Relaxed structures from a DFT study of BH2 adsorbed on Rh(211)

They can include metastable forms and reference structures, such as a clean host or a free molecule. Learned potentials proposed many of the starting structures, and made any amorphous part.

A slab (BH2Rh72), relaxed in rev-vdW-DF2 with the first 36 atoms held:
75
Lattice="10.4379 0 0 -2.0876 10.227 0 0 0 25" pbc="T T F"
Rh 9.394 0.852 6
Rh 7.307 2.557 6
Rh 5.219 4.261 6
Rh 3.131 5.966 6
Rh 1.044 7.67 6
Rh -1.044 9.375 6
Rh 3.479 0 6.778
Rh 1.392 1.704 6.778
Rh -0.696 3.409 6.778
Rh 7.654 5.114 6.778
Rh 5.567 6.818 6.778
Rh 3.479 8.523 6.778
Rh 5.915 0.852 7.556
Rh 3.827 2.557 7.556
Rh 1.74 4.261 7.556
Rh -0.348 5.966 7.556
Rh 8.002 7.67 7.556
Rh 5.915 9.375 7.556
Rh 0 0 8.334
Rh 8.35 1.704 8.334
Rh 6.263 3.409 8.334
Rh 4.175 5.114 8.334
Rh 2.088 6.818 8.334
Rh 0 8.523 8.334
Rh 2.436 0.852 9.112
Rh 0.348 2.557 9.112
Rh 8.698 4.261 9.112
Rh 6.611 5.966 9.112
Rh 4.523 7.67 9.112
Rh 2.436 9.375 9.112
Rh 6.959 0 9.89
Rh 4.871 1.704 9.89
Rh 2.783 3.409 9.89
Rh 0.696 5.114 9.89
Rh -1.392 6.818 9.89
Rh 6.959 8.523 9.89
Rh 9.393 0.831 10.632
Rh 5.199 4.256 10.632
Rh 7.295 2.543 10.651
Rh 3.117 5.952 10.655
Rh 1.028 7.651 10.658
Rh -1.055 9.358 10.655
Rh 1.376 1.68 11.394
Rh 9.716 3.379 11.405
Rh 7.63 5.082 11.405
Rh 5.546 6.798 11.394
Rh 3.459 8.498 11.401
Rh 1.372 10.202 11.401
Rh 5.908 0.844 12.173
Rh 3.836 2.555 12.18
Rh 1.741 4.258 12.18
Rh -0.36 5.951 12.189
Rh 7.999 7.67 12.18
Rh 5.912 9.383 12.18
Rh 10.428 0.003 13.028
Rh 4.18 5.105 13.028
Rh 2.087 6.819 13.041
Rh 0.001 8.523 13.04
Rh 8.363 1.708 13.056
Rh 6.263 3.422 13.056
Rh 2.419 0.837 13.692
Rh 0.366 2.546 13.698
Rh 8.697 4.259 13.742
Rh 6.596 5.982 13.698
Rh 4.511 7.651 13.692
Rh 2.426 9.364 13.704
Rh 2.755 3.36 14.416
Rh 0.678 5.073 14.418
Rh 9.01 6.793 14.418
Rh 6.916 8.485 14.416
Rh 4.854 1.688 14.457
Rh 4.858 10.207 14.456
B 7.084 2.284 14.684
H 6.26 1.275 15.515
H 7.577 2.889 15.629

A slab (BH2Rh72), relaxed in rev-vdW-DF2 with the first 36 atoms held:
75
Lattice="10.4379 0 0 -2.0876 10.227 0 0 0 25" pbc="T T F"
Rh 9.394 0.852 6
Rh 7.307 2.557 6
Rh 5.219 4.261 6
Rh 3.131 5.966 6
Rh 1.044 7.67 6
Rh -1.044 9.375 6
Rh 3.479 0 6.778
Rh 1.392 1.704 6.778
Rh -0.696 3.409 6.778
Rh 7.654 5.114 6.778
Rh 5.567 6.818 6.778
Rh 3.479 8.523 6.778
Rh 5.915 0.852 7.556
Rh 3.827 2.557 7.556
Rh 1.74 4.261 7.556
Rh -0.348 5.966 7.556
Rh 8.002 7.67 7.556
Rh 5.915 9.375 7.556
Rh 0 0 8.334
Rh 8.35 1.704 8.334
Rh 6.263 3.409 8.334
Rh 4.175 5.114 8.334
Rh 2.088 6.818 8.334
Rh 0 8.523 8.334
Rh 2.436 0.852 9.112
Rh 0.348 2.557 9.112
Rh 8.698 4.261 9.112
Rh 6.611 5.966 9.112
Rh 4.523 7.67 9.112
Rh 2.436 9.375 9.112
Rh 6.959 0 9.89
Rh 4.871 1.704 9.89
Rh 2.783 3.409 9.89
Rh 0.696 5.114 9.89
Rh -1.392 6.818 9.89
Rh 6.959 8.523 9.89
Rh 9.384 0.84 10.636
Rh 7.281 2.556 10.619
Rh -1.04 9.35 10.619
Rh 5.202 4.251 10.655
Rh 3.119 5.951 10.658
Rh 1.037 7.651 10.654
Rh 1.366 1.676 11.409
Rh 9.72 3.378 11.409
Rh 7.634 5.094 11.399
Rh 5.547 6.795 11.403
Rh 3.46 8.498 11.403
Rh 1.376 10.204 11.399
Rh 5.924 0.855 12.179
Rh 3.824 2.559 12.181
Rh 1.709 4.224 12.209
Rh -0.345 5.964 12.181
Rh 8.003 7.681 12.18
Rh 5.907 9.365 12.172
Rh 8.326 1.732 13.007
Rh 6.263 3.417 13.026
Rh 4.171 5.114 13.043
Rh 2.089 6.813 13.043
Rh 0.008 8.524 13.026
Rh -2.056 10.209 13.007
Rh 2.466 0.842 13.701
Rh 8.682 4.289 13.701
Rh 6.601 5.98 13.7
Rh 4.523 7.67 13.713
Rh 2.452 9.368 13.7
Rh 0.297 2.495 13.849
Rh 4.848 1.67 14.419
Rh 2.759 3.359 14.426
Rh 0.651 5.079 14.426
Rh 9.016 6.789 14.419
Rh 6.964 0.014 14.457
Rh 6.972 8.533 14.458
B 9.294 0.728 14.569
H 9.992 1.591 15.303
H 6.544 10.143 15.455

A slab (BH2Rh72), relaxed in rev-vdW-DF2 with the first 36 atoms held:
75
Lattice="10.4379 0 0 -2.0876 10.227 0 0 0 25" pbc="T T F"
Rh 9.394 0.852 6
Rh 7.307 2.557 6
Rh 5.219 4.261 6
Rh 3.131 5.966 6
Rh 1.044 7.67 6
Rh -1.044 9.375 6
Rh 3.479 0 6.778
Rh 1.392 1.704 6.778
Rh -0.696 3.409 6.778
Rh 7.654 5.114 6.778
Rh 5.567 6.818 6.778
Rh 3.479 8.523 6.778
Rh 5.915 0.852 7.556
Rh 3.827 2.557 7.556
Rh 1.74 4.261 7.556
Rh -0.348 5.966 7.556
Rh 8.002 7.67 7.556
Rh 5.915 9.375 7.556
Rh 0 0 8.334
Rh 8.35 1.704 8.334
Rh 6.263 3.409 8.334
Rh 4.175 5.114 8.334
Rh 2.088 6.818 8.334
Rh 0 8.523 8.334
Rh 2.436 0.852 9.112
Rh 0.348 2.557 9.112
Rh 8.698 4.261 9.112
Rh 6.611 5.966 9.112
Rh 4.523 7.67 9.112
Rh 2.436 9.375 9.112
Rh 6.959 0 9.89
Rh 4.871 1.704 9.89
Rh 2.783 3.409 9.89
Rh 0.696 5.114 9.89
Rh -1.392 6.818 9.89
Rh 6.959 8.523 9.89
Rh 9.383 0.836 10.658
Rh 7.297 2.545 10.653
Rh 5.205 4.247 10.658
Rh 3.119 5.954 10.658
Rh 1.036 7.661 10.661
Rh -1.053 9.36 10.658
Rh 1.376 1.676 11.396
Rh 9.724 3.388 11.39
Rh 7.638 5.092 11.39
Rh 5.542 6.797 11.396
Rh 3.465 8.51 11.409
Rh 1.382 10.21 11.409
Rh 5.917 0.855 12.176
Rh 3.829 2.542 12.188
Rh 1.737 4.258 12.18
Rh -0.349 5.964 12.176
Rh 8 7.667 12.18
Rh 5.9 9.374 12.188
Rh 8.341 1.705 13.027
Rh 6.265 3.4 13.027
Rh 4.174 5.1 13.034
Rh 8.337 10.223 13.034
Rh 2.09 6.814 13.051
Rh -0.004 8.524 13.052
Rh 2.396 0.853 13.69
Rh 0.323 2.55 13.69
Rh 8.687 4.247 13.69
Rh 6.609 5.94 13.69
Rh 4.532 7.632 13.69
Rh 2.39 9.319 13.762
Rh 2.706 3.385 14.42
Rh 0.652 5.072 14.415
Rh 9.015 6.767 14.415
Rh 6.951 8.441 14.42
Rh 4.811 1.782 14.489
Rh 4.96 10.184 14.489
B 5.248 0.035 15.431
H 4.588 0.959 16.094
H 4.198 9.8 16.094

A slab (BH2Rh72), relaxed in rev-vdW-DF2 with the first 36 atoms held:
75
Lattice="10.4379 0 0 -2.0876 10.227 0 0 0 25" pbc="T T F"
Rh 9.394 0.852 6
Rh 7.307 2.557 6
Rh 5.219 4.261 6
Rh 3.131 5.966 6
Rh 1.044 7.67 6
Rh -1.044 9.375 6
Rh 3.479 0 6.778
Rh 1.392 1.704 6.778
Rh -0.696 3.409 6.778
Rh 7.654 5.114 6.778
Rh 5.567 6.818 6.778
Rh 3.479 8.523 6.778
Rh 5.915 0.852 7.556
Rh 3.827 2.557 7.556
Rh 1.74 4.261 7.556
Rh -0.348 5.966 7.556
Rh 8.002 7.67 7.556
Rh 5.915 9.375 7.556
Rh 0 0 8.334
Rh 8.35 1.704 8.334
Rh 6.263 3.409 8.334
Rh 4.175 5.114 8.334
Rh 2.088 6.818 8.334
Rh 0 8.523 8.334
Rh 2.436 0.852 9.112
Rh 0.348 2.557 9.112
Rh 8.698 4.261 9.112
Rh 6.611 5.966 9.112
Rh 4.523 7.67 9.112
Rh 2.436 9.375 9.112
Rh 6.959 0 9.89
Rh 4.871 1.704 9.89
Rh 2.783 3.409 9.89
Rh 0.696 5.114 9.89
Rh -1.392 6.818 9.89
Rh 6.959 8.523 9.89
Rh 9.384 0.84 10.652
Rh 7.297 2.541 10.656
Rh 5.207 4.246 10.657
Rh 3.123 5.955 10.658
Rh 1.031 7.655 10.657
Rh -1.057 9.362 10.656
Rh 1.376 1.685 11.392
Rh 9.726 3.39 11.392
Rh 7.633 5.089 11.395
Rh 5.557 6.798 11.403
Rh 3.461 8.508 11.403
Rh 1.372 10.201 11.395
Rh 5.921 0.834 12.183
Rh 3.826 2.551 12.178
Rh 1.739 4.261 12.178
Rh -0.353 5.964 12.178
Rh 7.983 7.672 12.183
Rh 5.916 9.377 12.188
Rh -0.001 0.015 13.023
Rh 8.365 1.706 13.023
Rh 6.261 3.392 13.034
Rh 4.177 5.11 13.045
Rh 2.083 6.819 13.045
Rh -0.016 8.517 13.034
Rh 2.424 0.846 13.692
Rh 0.348 2.556 13.696
Rh 8.694 4.248 13.692
Rh 6.612 5.921 13.691
Rh 4.48 7.618 13.732
Rh 2.391 9.367 13.691
Rh 4.827 1.663 14.418
Rh 2.752 3.365 14.416
Rh 0.659 5.074 14.416
Rh 9.014 6.767 14.418
Rh 6.898 0.029 14.488
Rh 6.999 8.469 14.488
B 5.159 8.449 15.504
H 6.1 9.6 15.62
H 4.806 8.017 16.572
